Relaxed structures: amorphous SiO2/HfO2 with an oxide layer of 75% W and 25% La

Each slab has the added oxide between SiO2 below and HfO2 above. Learned potentials melted, quenched and relaxed it. DFT then relaxed only its middle, for up to 12 steps.

A slab (Hf24La2O117Si24W6), relaxed in r2SCAN:
173
Lattice="10.5 0 0 0 10.5 0 0 0 31" pbc="T T F"
O 4.05 3.231 5.478
O 6.595 4.036 5.551
O 1.349 4.02 5.731
O 7.47 6.649 5.741
O 6.12 1.372 5.888
O 5.039 7.69 5.896
O 3.249 5.728 5.961
Si 5.555 2.891 6.063
O 9.084 4.483 6.149
O 6.96 9.418 6.098
Si 2.902 4.169 6.211
Si 7.578 5.099 6.315
Si 6.583 7.89 6.377
O 8.576 0.774 6.569
Si 0.034 3.964 6.715
Si 3.808 7.034 6.725
Si 7.029 0.372 6.824
O 2.605 8.134 6.835
O 0.008 2.388 7.103
O 0.534 10.145 7.067
Si 9.966 0.881 7.38
O 5.448 2.96 7.669
Si 1.488 8.949 7.721
O 2.979 3.756 7.802
O 0.316 5.029 7.907
O 6.995 5.216 7.85
O 6.71 7.757 8.002
O 4.504 6.445 8.099
O 0.514 7.755 8.277
O 6.599 0.377 8.448
Si 4.164 3.02 8.626
Si 6.077 6.374 8.569
O 2.411 9.719 8.806
O 9.461 0.794 8.909
Si 0.559 6.25 8.918
O 3.743 1.508 9.035
O 1.33 1.585 9.396
Si 2.584 0.602 9.636
O 9.608 6.272 9.742
O 4.728 3.755 9.943
Si 10.367 1.61 9.992
O 1.708 6.063 10.034
Si 6.554 0.168 10.091
O 6.141 6.455 10.172
O 9.846 3.107 10.323
O 7.284 3.409 10.436
O 6.039 9.148 10.481
O 5.697 1.375 10.765
O 7.915 0.19 11.006
Si 5.777 3.017 10.952
O 2.732 0.167 11.171
Si 6.437 7.717 11.155
Si 8.618 3.522 11.312
Si 9.244 6.479 11.298
O 10.37 0.801 11.395
O 2.609 3.03 11.458
Si 1.633 6.417 11.637
O 8.008 7.522 11.575
O 8.827 5.008 11.918
O 2.816 7.502 11.893
O 0.132 7.023 11.979
Si 8.916 0.752 12.113
O 5.605 3.573 12.429
O 8.552 2.325 12.496
O 5.46 7.469 12.466
O 1.79 5.175 12.628
Si 2.679 0.03 12.769
Si 3.951 7.932 12.986
W 2.194 3.313 13.092
O 3.92 9.549 13.172
O 1.369 9.68 13.326
O 9.179 10.331 13.42
O 2.638 1.464 13.497
O 0.394 3.109 13.648
La 5.433 4.985 14.142
Si 0.101 10.097 14.248
O 3.381 3.929 14.289
O 3.651 7.153 14.359
O 8.646 4.263 14.9
W 9.596 2.841 15.007
O 0.434 0.939 15.076
O 8.37 1.561 15.332
O 10.265 8.922 15.3
O 7.457 8.367 15.647
O 5.993 3.374 15.71
O 0.924 5.277 15.72
La 1.697 7.511 15.693
O 5.802 6.332 16.12
Hf 8.296 10.13 16.287
O 6.402 0.466 16.401
O 2.249 2.54 16.671
O 10.364 2.923 16.655
W 1.773 4.305 16.95
O 2.227 10.134 16.93
W 6.187 2.174 16.989
W 6.5 7.645 17.021
O 3.199 5.315 17.104
W 1.059 1.041 17.192
O 9.923 0.253 17.334
O 4.994 8.598 17.46
O 4.767 2.223 17.931
O 2.041 7.626 17.987
O 7.711 9.313 18.01
O 7.544 2.535 18.141
O 7.317 6.639 18.278
O 1.08 4.72 18.544
Hf 3.384 9.219 18.475
O 1.245 1.253 18.893
Hf 2.503 6.124 19.407
O 3.931 0.19 19.597
O 3.735 4.659 19.676
O 3.782 7.734 19.83
O 9.275 0.864 19.915
O 9.341 7.856 19.865
O 8.8 4.391 20.012
Hf 8.123 9.61 19.997
Hf 7.883 2.426 20.16
Hf 7.918 6.296 20.227
O 6.77 0.543 20.499
O 6.833 8.186 20.651
O 6.106 2.911 20.805
O 1.07 6.145 20.865
O 6.194 5.799 21.06
O 1.146 9.62 21.054
Hf 4.88 0.901 21.193
O 0.987 2.743 21.207
Hf 0.187 0.914 21.324
Hf 4.737 4.3 21.311
Hf 10.371 4.332 21.365
Hf 5.041 7.689 21.434
Hf 0.086 7.982 21.42
O 3.825 2.521 21.88
O 9.047 2.607 21.873
O 3.798 6.119 21.927
O 9.152 6.17 21.887
O 4.313 9.56 21.91
O 9.174 9.568 21.857
O 5.088 0.844 23.508
O 10.337 0.845 23.502
O 5.085 4.34 23.509
O 10.335 4.342 23.504
O 5.083 7.839 23.503
O 10.333 7.84 23.497
O 2.558 0.844 23.703
O 7.805 0.84 23.699
O 2.555 4.341 23.703
O 7.804 4.339 23.702
O 2.552 7.842 23.692
O 7.803 7.84 23.692
Hf 3.672 2.593 23.993
Hf 8.921 2.59 23.986
Hf 3.669 6.093 23.987
Hf 8.919 6.091 23.981
Hf 3.669 9.591 23.984
Hf 8.919 9.59 23.979
Hf 1.083 0.84 25.09
Hf 6.334 0.838 25.093
Hf 1.08 4.341 25.092
Hf 6.333 4.339 25.094
Hf 1.08 7.841 25.084
Hf 6.332 7.838 25.087
O 2.226 2.592 25.517
O 5.035 2.594 25.473
O 7.478 2.588 25.513
O 10.284 2.593 25.464
O 2.225 6.094 25.511
O 5.033 6.094 25.464
O 7.477 6.092 25.509
O 10.282 6.096 25.46
O 2.227 9.588 25.509
O 5.035 9.589 25.459
O 7.478 9.586 25.509
O 10.284 9.592 25.454

A slab (Hf24La2O117Si24W6), relaxed in r2SCAN:
173
Lattice="10.5 0 0 0 10.5 0 0 0 30" pbc="T T F"
O 5.556 5.339 5.1
O 2.915 6.08 5.127
O 3.831 10.454 5.139
O 4.749 7.971 5.22
O 6.627 9.704 5.243
O 1.243 9.675 5.374
Si 4.431 6.442 5.605
O 9.223 9.119 5.642
O 7.293 3.114 5.652
Si 5.069 9.499 5.679
O 1.045 4.351 5.76
O 0.517 7.113 5.759
Si 2.395 0.167 5.937
O 1.891 1.73 5.992
Si 1.555 5.878 6.016
O 9.864 2.401 6.063
Si 6.113 4.17 6.098
Si 0.204 8.68 6.15
Si 7.862 9.688 6.32
Si 0.844 2.901 6.497
Si 8.362 2.306 6.629
O 4.822 3.277 6.57
O 8.015 0.734 6.808
O 4.457 6.346 7.219
O 5.171 9.845 7.278
O 6.718 4.893 7.437
O 2.683 10.059 7.424
O 7.599 8.615 7.535
O 1.917 5.953 7.597
O 0.293 8.938 7.757
O 8.348 3.036 8.1
O 0.941 3.118 8.11
Si 4.509 2.993 8.15
O 3.85 1.557 8.349
Si 3.371 5.82 8.282
Si 4.021 10.445 8.259
Si 7.117 3.914 8.681
O 3.652 4.265 8.699
O 5.863 2.979 9.039
Si 7.301 9.132 9.055
O 0.247 0.505 9.35
Si 10.368 9.336 9.275
O 6.803 0.128 9.54
Si 0.733 2.11 9.484
O 6.17 8.098 9.546
O 3.681 6.81 9.562
O 8.802 9.239 9.613
O 3.984 9.8 9.694
O 7.695 4.85 9.824
O 0.308 8.096 10.304
O 10.273 3.062 10.415
Si 4.967 7.394 10.381
O 2.065 1.956 10.451
O 5.712 6.145 11.044
Si 6.934 0.67 11.088
Si 7.264 5.732 11.102
O 7.394 2.245 11.193
O 8.355 6.917 11.193
Si 4.215 9.983 11.29
O 5.342 0.646 11.54
O 0 5.559 11.498
Si 9.986 7.16 11.456
O 4.569 8.414 11.625
Si 0.015 3.962 11.76
O 2.843 10.452 11.946
O 7.823 10.365 12.132
O 7.188 4.668 12.312
W 2.144 1.703 12.358
O 1.408 3.479 12.438
Si 7.699 3.169 12.476
O 9.32 3.375 12.813
O 10.128 7.922 12.839
O 0.795 0.944 13.141
O 3.609 2.006 13.373
O 7.058 2.506 13.837
La 9.274 9.771 13.834
O 5.165 9.969 13.765
O 6.129 7.366 13.87
O 3.275 8.228 14.148
Si 4.959 8.433 14.17
Hf 5.397 1.362 14.357
O 7.968 5.057 14.767
O 9.214 1.141 15.23
Hf 8.988 3.001 15.278
O 0.769 9.222 15.349
W 6.983 6.347 15.433
O 0.367 3.695 15.589
W 2.473 9.085 15.619
O 5.289 5.715 15.696
O 7.739 8.188 15.849
O 3.096 0.21 15.946
O 6.328 0.51 15.932
O 4.493 2.392 15.884
O 4.967 8.405 15.857
O 2.483 5.641 16.105
O 10.16 6.206 16.063
W 0.886 5.089 16.685
Hf 6.372 9.346 16.99
Hf 4.14 6.644 17.071
O 2.653 8.135 17.123
O 8.536 3.274 17.156
O 7.363 6.063 17.151
W 4.291 1.486 17.455
La 9.226 7.21 18.001
O 4.774 10.326 17.959
O 0.568 3.951 18.24
O 3.932 5.203 18.297
O 0.865 6.274 18.27
O 5.426 7.856 18.324
O 2.825 1.896 18.374
O 5.513 2.315 18.465
O 0.214 8.953 18.623
O 7.693 9.22 18.673
O 0.11 1.494 18.861
Hf 9.247 3.076 18.965
Hf 9.437 10.403 19.139
O 8.016 1.38 19.287
O 6.25 5.179 19.449
O 9.047 5.182 19.48
Hf 0.909 5.257 20.078
Hf 6.165 8.484 20.134
Hf 1.646 1.883 20.155
Hf 4.054 5.179 20.195
Hf 6.326 1.856 20.294
O 2.479 3.877 20.32
O 2.482 6.678 20.277
Hf 1.386 8.553 20.287
O 2.184 10.432 20.314
W 7.529 5.29 20.574
O 7.706 7.134 20.571
O 0.027 3.35 20.736
O 7.778 3.411 20.694
O 5.638 10.433 20.651
O 5.049 3.398 20.843
O 5.025 6.977 20.842
O 10.482 7.027 20.774
O 10.119 10.152 20.858
O 1.174 1.684 22.4
O 6.424 1.685 22.398
O 1.175 5.185 22.402
O 6.425 5.186 22.4
O 1.178 8.679 22.405
O 6.426 8.682 22.401
O 3.898 1.693 22.594
O 9.147 1.683 22.592
O 3.896 5.195 22.596
O 9.148 5.188 22.596
O 3.898 8.69 22.596
O 9.149 8.684 22.596
Hf 5.012 3.443 22.882
Hf 10.263 3.436 22.883
Hf 5.015 6.942 22.884
Hf 10.267 6.936 22.888
Hf 5.013 10.441 22.882
Hf 10.263 10.435 22.883
Hf 2.427 1.691 23.984
Hf 7.675 1.684 23.983
Hf 2.427 5.191 23.988
Hf 7.678 5.185 23.985
Hf 2.43 8.689 23.989
Hf 7.678 8.684 23.985
O 1.131 3.441 24.358
O 3.574 3.442 24.408
O 6.381 3.439 24.356
O 8.822 3.433 24.406
O 1.136 6.936 24.363
O 3.579 6.943 24.415
O 6.386 6.936 24.358
O 8.827 6.936 24.413
O 1.132 10.441 24.358
O 3.573 10.442 24.407
O 6.38 10.439 24.357
O 8.823 10.434 24.407

A slab (Hf24La2O117Si24W6), relaxed in r2SCAN:
173
Lattice="10.5 0 0 0 10.5 0 0 0 30" pbc="T T F"
O 7.792 6.409 5.111
O 9.318 0.576 5.224
O 5.131 6.697 5.219
O 0.735 9.336 5.248
O 4.4 3.028 5.301
O 6.5 4.325 5.263
O 9.634 3.344 5.394
O 7.236 1.981 5.549
O 1.735 3.892 5.486
O 2.828 7.731 5.508
O 10.344 5.91 5.602
Si 6.416 5.857 5.685
Si 8.843 1.992 5.884
Si 5.953 2.95 5.865
O 9.013 8.357 5.864
Si 0.259 4.372 6.005
Si 9.833 9.723 5.96
Si 9.035 6.769 6.066
Si 2.049 9.017 6.105
Si 3.193 3.701 6.214
O 2.794 10.474 6.213
Si 3.943 6.858 6.321
O 3.531 5.275 6.695
O 3.059 2.506 7.336
O 6.294 5.914 7.314
O 9.304 1.963 7.453
O 5.747 2.725 7.454
Si 2.815 0.906 7.566
O 0.318 4.396 7.632
O 8.743 6.346 7.639
O 4.352 7.884 7.557
O 1.593 8.544 7.588
O 9.842 10.011 7.56
Si 10.226 0.905 8.287
O 1.346 0.961 8.256
Si 7.461 5.685 8.416
O 3.918 0.04 8.451
O 7.516 4.09 8.733
Si 4.324 8.961 8.794
Si 6.307 2.992 8.929
O 1.574 6.211 8.995
Si 0.294 5.169 9.09
Si 1.731 7.852 9.064
O 5.787 8.889 9.507
O 6.96 1.715 9.685
O 3.138 8.332 9.715
O 9.918 1.198 9.84
O 5.05 3.482 9.826
O 6.935 6.434 9.759
O 0.107 3.845 9.989
O 9.739 6.14 9.95
O 0.556 8.424 10.005
O 8.452 8.48 10.052
Si 6.91 8.005 10.292
Si 9.761 7.666 10.58
Si 10.129 2.517 10.768
Si 7.297 1.726 11.288
Si 4.8 3.401 11.447
O 8.669 2.605 11.514
O 7.224 0.197 11.827
O 0.827 2.378 11.8
O 3.466 2.553 11.8
O 6.709 7.881 11.874
O 6.147 2.621 12.024
O 4.874 4.854 12.076
O 9.843 7.594 12.198
Si 2.128 2.612 12.716
La 6.828 5.561 12.754
O 9.695 0.331 13.362
W 6.985 9.585 13.364
O 2.171 4.027 13.541
O 5.355 9.255 13.666
O 1.921 1.438 13.793
Si 9.528 7.397 13.795
O 9.175 5.798 13.923
O 8.12 8.213 14.056
O 10.293 3.06 14.537
O 7.247 0.333 14.563
W 0.187 1.037 14.572
O 7.746 3.736 14.749
O 5.926 6.15 14.736
O 0.166 7.809 14.834
O 1.046 10.105 15.319
W 2.268 4.398 15.39
W 9.284 4.375 15.369
O 3.401 5.645 15.405
O 0.638 5.182 15.654
O 2.98 2.692 15.778
O 9.685 1.174 16.046
Si 0.495 8.78 16.142
O 8.176 6.01 16.347
W 6.445 6.469 16.392
La 7.492 1.527 16.626
O 6.11 8.197 16.675
O 5.399 0.237 16.991
O 9.619 8.988 16.963
O 9.228 3.74 17.059
O 1.794 8.51 17.064
Hf 4.044 1.691 17.151
O 5.613 2.89 17.209
O 2.273 4.332 17.481
O 5.444 5.506 17.507
Hf 5.821 9.334 18.424
O 3.218 0.44 18.517
O 7.594 10.499 18.548
O 7.557 2.588 18.942
O 7.546 5.083 18.948
O 7.402 7.961 18.908
O 4.055 8.3 18.938
O 0.428 10.413 18.879
O 0.571 2.649 18.951
O 3.776 2.868 18.953
Hf 5.883 3.906 18.993
O 0.345 7.878 19.023
Hf 2.066 9.155 18.951
Hf 9.218 9.178 18.968
W 2.014 3.91 19.177
O 0.474 5.062 19.23
Hf 9.197 3.961 19.301
O 5.541 0.19 20.096
O 2.784 5.275 20.102
O 5.496 5.507 20.27
Hf 0.412 1.183 20.447
Hf 7.375 1.199 20.392
Hf 3.802 1.275 20.415
Hf 7.368 6.599 20.402
Hf 0.278 6.659 20.508
Hf 4.071 6.929 20.452
O 9.111 0.132 20.593
O 2.184 0.11 20.769
O 5.702 2.687 20.8
O 9.112 5.436 20.752
O 2.164 7.828 20.818
O 2.155 2.743 20.862
O 9.229 2.672 20.886
O 9.139 7.942 20.867
O 5.748 7.947 20.97
O 0.427 6.795 22.545
O 3.928 6.796 22.544
O 7.429 6.795 22.546
O 0.427 1.543 22.553
O 3.925 1.544 22.553
O 7.426 1.545 22.554
O 0.428 4.07 22.743
O 3.924 4.07 22.74
O 7.426 4.072 22.742
O 0.427 9.322 22.742
O 3.932 9.323 22.741
O 7.43 9.324 22.739
Hf 2.175 2.953 23.035
Hf 5.675 2.956 23.032
Hf 9.176 2.955 23.034
Hf 2.179 8.207 23.025
Hf 5.68 8.207 23.026
Hf 9.178 8.206 23.028
Hf 0.428 0.29 24.136
Hf 3.93 0.29 24.135
Hf 7.429 0.291 24.136
Hf 0.428 5.543 24.13
Hf 3.926 5.543 24.128
Hf 7.427 5.543 24.13
O 2.175 1.583 24.511
O 5.673 1.587 24.508
O 9.179 1.585 24.508
O 2.176 6.835 24.497
O 5.678 6.838 24.5
O 9.18 6.836 24.502
O 2.178 4.393 24.559
O 5.675 4.397 24.554
O 9.176 4.395 24.557
O 2.18 9.641 24.555
O 5.682 9.644 24.557
O 9.176 9.642 24.56

A slab (Hf24La2O117Si24W6), relaxed in r2SCAN:
173
Lattice="10.5 0 0 0 10.5 0 0 0 31" pbc="T T F"
O 3.676 7.601 5.479
O 3.082 10.198 5.613
O 5.307 5.463 5.694
O 2.122 2.226 5.776
O 2.661 4.949 5.769
O 0.123 4.007 5.971
O 5.762 9.239 5.986
Si 3.829 6.07 6.076
O 0.396 0.261 6.204
O 7.866 4.524 6.228
O 7.292 7.121 6.219
Si 4.127 9.036 6.158
O 8.884 2.026 6.329
Si 1.704 3.715 6.332
O 8.358 9.813 6.283
Si 1.979 0.696 6.352
Si 6.698 5.622 6.575
Si 9.169 3.607 6.653
Si 7.172 8.71 6.652
Si 9.377 0.523 6.781
O 3.804 6.419 7.659
O 4.008 9.13 7.775
O 2.336 0.606 7.946
O 1.901 3.538 7.935
O 6.119 5.39 8.127
O 9.402 3.874 8.238
O 7.287 8.563 8.286
O 9.405 0.626 8.408
O 8.967 6.445 8.522
Si 3.455 10.267 8.77
Si 4.685 5.792 8.85
Si 9.754 5.168 9.143
O 0.86 5.498 9.195
Si 8.414 7.812 9.196
O 4.608 0.813 9.293
Si 2.034 4.226 9.357
O 3.612 4.667 9.456
O 9.602 8.859 9.608
Si 9.737 10.471 9.818
O 2.928 9.425 10.022
O 4.838 6.792 10.111
O 0.69 0.524 10.205
O 1.784 2.977 10.441
O 7.7 7.385 10.586
O 9.358 4.818 10.65
Si 5.024 1.364 10.815
O 6.562 1.787 10.755
O 8.784 0.553 10.966
Si 1.42 1.522 11.221
Si 3.426 9.693 11.539
O 4.311 2.661 11.6
O 4.865 10.456 11.637
Si 4.472 6.825 11.708
Si 7.802 1.541 11.764
O 2.477 0.486 11.964
O 3.838 5.375 12.129
O 3.565 8.151 12.095
O 8.318 3.025 12.152
Si 9.004 4.498 12.183
Si 7.452 7.179 12.162
O 0.495 2.008 12.447
O 5.885 6.944 12.47
Si 3.904 3.84 12.689
O 8.216 5.835 12.676
O 7.917 8.508 12.977
O 7.383 0.709 13.088
O 10.31 4.391 13.175
O 2.43 3.549 13.323
Si 0.867 3.171 13.501
Si 7.221 9.761 13.802
O 4.989 3.827 13.929
O 5.622 9.392 13.964
O 0.237 10.348 14.501
O 7.635 3.97 14.568
O 0.461 2.715 15.01
O 7.804 9.752 15.289
O 3.621 7.772 15.359
W 6.056 3.758 15.483
W 5.191 8.435 15.528
O 6.391 7.109 15.732
Hf 9.272 3.789 15.839
O 5.999 2.09 15.861
O 10.096 5.626 15.935
W 10.494 0.714 15.962
O 8.941 1.791 16.192
La 8.746 7.733 16.309
O 4.722 4.433 16.64
O 7.44 4.3 16.913
O 5.229 9.607 16.856
O 1.453 0.752 16.995
O 2.171 5.424 17.078
O 9.785 9.974 17.126
La 7.208 0.428 17.474
W 0.551 5.747 17.66
O 0.413 7.502 17.651
O 9.973 3.888 17.773
O 7.688 8.583 18.031
O 2.181 3.128 18.215
W 3.66 4.104 18.213
O 8.829 6.099 18.297
W 8.033 4.506 18.829
Hf 0.773 10.199 18.808
O 7.395 2.785 19.005
O 4.845 3.115 19.054
O 3.549 5.455 19.345
O 10.023 1.43 19.403
O 2.068 8.833 19.377
O 0.852 5.302 19.486
O 6.76 10.407 19.618
O 6.559 5.191 19.684
O 2.062 0.94 19.754
Hf 0.681 3.039 19.875
Hf 7.869 8.572 19.989
O 9.679 9.546 20.013
O 9.261 4.214 20.218
O 2.567 3.285 20.784
Hf 6.229 3.111 20.916
O 6.057 8.217 20.868
O 8.23 6.871 21.084
Hf 2.471 8.502 21.228
Hf 9.416 0.702 21.333
Hf 2.665 5.301 21.303
O 4.808 1.703 21.35
O 7.563 1.691 21.445
Hf 9.952 5.897 21.391
O 1.15 6.956 21.443
Hf 5.973 10.468 21.407
Hf 2.641 1.37 21.544
Hf 5.976 6.285 21.496
O 3.901 6.96 21.474
O 0.546 1.928 21.658
O 4.618 4.546 21.821
O 4.007 9.832 21.836
O 7.901 9.712 21.92
O 1.071 9.812 21.928
O 0.774 4.481 21.953
O 7.337 4.484 21.956
O 2.554 0.494 23.534
O 6.054 0.497 23.528
O 9.545 0.496 23.53
O 2.556 5.746 23.538
O 6.059 5.749 23.54
O 9.548 5.747 23.542
O 2.559 3.217 23.727
O 6.056 3.22 23.732
O 9.554 3.221 23.73
O 2.558 8.467 23.729
O 6.06 8.467 23.733
O 9.556 8.467 23.729
Hf 0.807 4.334 24.019
Hf 4.308 4.334 24.02
Hf 7.805 4.337 24.023
Hf 0.806 9.582 24.015
Hf 4.309 9.581 24.013
Hf 7.807 9.583 24.014
Hf 2.557 1.745 25.117
Hf 6.055 1.743 25.116
Hf 9.553 1.746 25.116
Hf 2.558 6.997 25.121
Hf 6.059 6.996 25.126
Hf 9.556 6.997 25.125
O 0.799 0.45 25.486
O 4.309 0.447 25.486
O 7.802 0.45 25.488
O 0.808 2.89 25.539
O 4.304 2.889 25.546
O 7.805 2.892 25.546
O 0.808 5.7 25.493
O 4.307 5.699 25.495
O 7.804 5.7 25.504
O 0.807 8.143 25.544
O 4.308 8.142 25.544
O 7.81 8.145 25.548

A slab (Hf24La2O117Si24W6), relaxed in r2SCAN:
173
Lattice="10.5 0 0 0 10.5 0 0 0 31" pbc="T T F"
O 2.317 4.683 5.429
O 4.77 3.497 5.623
O 10.159 4.002 5.592
O 4.715 6.122 5.7
O 7.372 3.883 5.982
Si 3.841 4.795 6.022
O 1.594 2.268 6.203
Si 1.159 3.825 6.218
O 6.919 7.622 6.234
O 6.469 1.469 6.455
Si 6.066 3.047 6.506
Si 8.874 3.632 6.543
O 2.811 0.039 6.576
O 8.157 9.908 6.576
Si 5.41 7.195 6.71
O 8.982 2.022 6.837
O 4.389 8.449 6.778
O 9.612 7.793 6.99
Si 7.846 0.887 7.132
Si 8.081 8.376 7.117
Si 2.26 1.358 7.352
Si 3.17 9.232 7.469
O 3.602 4.779 7.621
O 1.856 8.238 7.636
O 1.033 4.197 7.805
O 8.996 4.578 7.866
O 5.712 3.369 8.078
Si 0.318 7.854 8.111
O 3.384 2.216 8.164
O 5.585 6.609 8.225
O 1.217 0.791 8.455
Si 4.162 3.597 8.563
O 7.768 0.681 8.718
Si 10.361 4.846 8.719
O 7.567 8.204 8.677
O 3.718 9.927 8.845
O 0.245 6.421 8.885
O 10.392 9.069 9.087
Si 6.683 6.995 9.348
Si 0.816 10.384 9.698
O 7.273 5.53 9.753
Si 6.874 1.181 10.096
O 3.882 3.966 10.088
O 10.314 4.212 10.232
O 5.27 0.724 10.32
O 7.014 2.824 10.254
O 10.18 0.697 10.432
Si 3.856 10.253 10.392
O 6.126 7.653 10.694
O 2.194 10.446 10.66
Si 7.036 4.342 10.843
O 3.862 6.418 11.209
O 7.748 0.626 11.359
Si 4.15 4.84 11.421
O 4.147 9.084 11.451
Si 9.31 0.89 11.739
Si 9.74 3.946 11.736
O 5.72 4.619 11.746
Si 4.847 7.651 11.694
O 8.261 4.556 11.874
O 9.627 2.414 12.181
O 3.229 4.252 12.602
O 0.111 4.655 12.942
O 9.858 10.382 12.858
O 5.285 7.419 13.201
O 4.587 0.788 13.875
Si 2.834 3.834 14.099
O 2.176 2.324 14.223
O 8.378 8.889 14.395
Si 9.43 10.063 14.382
O 8.906 5.948 14.571
O 1.889 4.936 14.797
W 10.423 5.097 14.759
La 6.819 7.47 14.764
O 8.94 0.972 15.03
O 4.164 3.386 14.977
W 3.704 1.509 15.117
O 0.217 9.563 15.265
O 5.955 9.707 15.54
O 9.939 3.667 15.659
O 2.494 0.23 15.769
O 0.425 6.509 16.085
Si 1.141 10.131 16.431
O 6.188 5.894 16.634
Hf 8.82 2.003 16.655
O 7.222 3.313 16.651
O 4.627 1.352 16.796
O 0.348 0.868 17.224
W 6.097 9.978 17.248
O 7.447 0.784 17.382
O 1.588 8.904 17.43
O 4.546 8.892 17.633
O 4.527 3.976 17.659
W 6.376 4.532 17.679
O 7.248 8.701 17.693
W 0.746 6.955 17.818
O 2.674 6.58 17.917
O 9.738 7.854 18.264
O 9.622 2.777 18.446
O 8.113 4.975 18.467
O 0.329 5.348 18.494
Hf 4.272 1.957 18.757
O 5.414 0.279 19.032
Hf 0.908 1.887 18.964
Hf 3.174 8.664 18.967
O 2.616 0.532 19.081
Hf 3.746 5.265 19.072
O 2.548 3.261 19.272
O 5.973 2.826 19.385
O 5.775 5.294 19.375
Hf 8.344 8.731 19.581
W 9.357 4.447 19.729
O 1.373 7.674 19.717
O 4.05 7.067 20.033
O 6.933 7.574 20.092
O 7.726 0.039 20.312
O 0.421 0.611 20.347
O 0.312 3.428 20.483
O 9.604 5.925 20.675
O 8.131 3.63 20.774
O 3.916 9.473 20.799
Hf 5.726 0.254 21.028
O 4.11 1.603 21.009
O 3.992 4.457 21.008
Hf 5.997 3.747 21.161
O 9.452 8.584 21.177
Hf 2.396 0.26 21.33
Hf 5.556 7.3 21.381
Hf 2.176 3.8 21.529
Hf 0.483 7.425 21.458
La 9.079 1.281 21.654
O 6.586 1.932 22.015
O 1.409 5.557 22.001
O 6.325 5.565 22.036
O 1.587 1.99 22.115
O 1.469 9.102 22.067
O 6.173 9.083 22.095
O 2.787 0.295 23.672
O 8.038 0.288 23.68
O 2.785 3.797 23.677
O 8.036 3.794 23.68
O 2.781 7.304 23.675
O 8.033 7.293 23.679
O 0.261 0.296 23.867
O 5.513 0.295 23.873
O 0.26 3.797 23.868
O 5.512 3.795 23.874
O 0.256 7.297 23.868
O 5.507 7.295 23.871
Hf 1.377 2.046 24.158
Hf 6.628 2.044 24.166
Hf 1.374 5.549 24.159
Hf 6.624 5.547 24.165
Hf 1.377 9.047 24.157
Hf 6.626 9.045 24.164
Hf 4.04 0.294 25.258
Hf 9.295 0.292 25.26
Hf 4.04 3.794 25.261
Hf 9.292 3.794 25.261
Hf 4.037 7.296 25.259
Hf 9.29 7.295 25.261
O 2.749 2.047 25.63
O 8.001 2.047 25.636
O 7.999 5.547 25.634
O 2.745 5.551 25.63
O 7.999 9.044 25.637
O 2.748 9.051 25.63
O 5.189 2.044 25.687
O 10.441 2.044 25.681
O 5.186 5.546 25.687
O 10.439 5.546 25.684
O 5.188 9.043 25.686
O 10.441 9.045 25.684
